Relaxed point defects in Hf2Cr2C3 (C2/m)

Each is one defect in a periodic cell, named by the atoms that it adds and removes. Nearby atoms may have rearranged, and its site needn't be the most stable one. Unless it was free, the lattice is the bulk crystal's, which may come from another functional.

One C vacancy (C29Cr20Hf20, net moment 3 μB), relaxed in r2SCAN:
69
Lattice="-5.3399 7.8698 -0.0309 -5.3399 -7.8698 -0.0309 -3.5385 0 9.8009" pbc="T T T"
C -5.351 -4.728 -0.03
C -0.014 0 -0.001
C -5.351 4.728 -0.03
Hf -6.818 -3.149 0.756
Hf -1.476 -1.575 0.801
Hf -6.832 0 0.763
Hf -1.476 1.575 0.801
Hf -6.818 3.149 0.756
C -8.441 -1.573 1.247
C -8.441 1.573 1.247
C -3.103 -3.153 1.28
C -3.112 0 1.283
C -3.103 3.153 1.28
Cr -4.297 -4.75 1.629
Cr -4.292 -1.583 1.629
Cr -9.667 0 1.613
Cr -4.292 1.583 1.629
Cr -4.297 4.75 1.629
Cr -8.179 -4.7 3.205
Cr -8.083 -1.662 3.195
Cr -2.821 0 3.237
Cr -8.083 1.662 3.195
Cr -8.179 4.7 3.205
C -9.38 -3.166 3.558
C -4.01 -1.576 3.588
C -4.01 1.576 3.588
C -9.38 3.166 3.558
Hf -11.002 -1.61 4.033
Hf -11.002 1.61 4.033
Hf -5.644 -3.134 4.086
Hf -5.643 0 4.085
Hf -5.644 3.134 4.086
C -12.431 0 4.826
C -7.097 -4.726 4.86
C -7.095 -1.567 4.895
C -7.095 1.567 4.895
C -7.097 4.726 4.86
Hf -8.576 -3.148 5.67
Hf -3.232 -1.575 5.697
Hf -8.539 0 5.711
Hf -3.232 1.575 5.697
Hf -8.576 3.148 5.67
C -10.183 -1.568 6.124
C -10.183 1.568 6.124
C -4.85 -3.147 6.188
C -4.844 0 6.186
C -4.85 3.147 6.188
Cr -6.039 -4.724 6.531
Cr -6.036 -1.568 6.54
Cr -11.359 0 6.464
Cr -6.036 1.568 6.54
Cr -6.039 4.724 6.531
Cr -9.944 -4.724 8.113
Cr -9.94 -1.559 8.097
Cr -4.608 0 8.147
Cr -9.94 1.559 8.097
Cr -9.944 4.724 8.113
C -11.143 0 8.442
C -11.136 -3.143 8.453
C -5.796 -1.576 8.498
C -5.796 1.576 8.498
C -11.136 3.143 8.453
Hf -12.757 -1.57 8.932
Hf -12.757 1.57 8.932
Hf -7.418 -3.152 8.978
Hf -7.422 0 8.969
Hf -7.418 3.152 8.978
C -8.888 -1.574 9.763
C -8.888 1.574 9.763
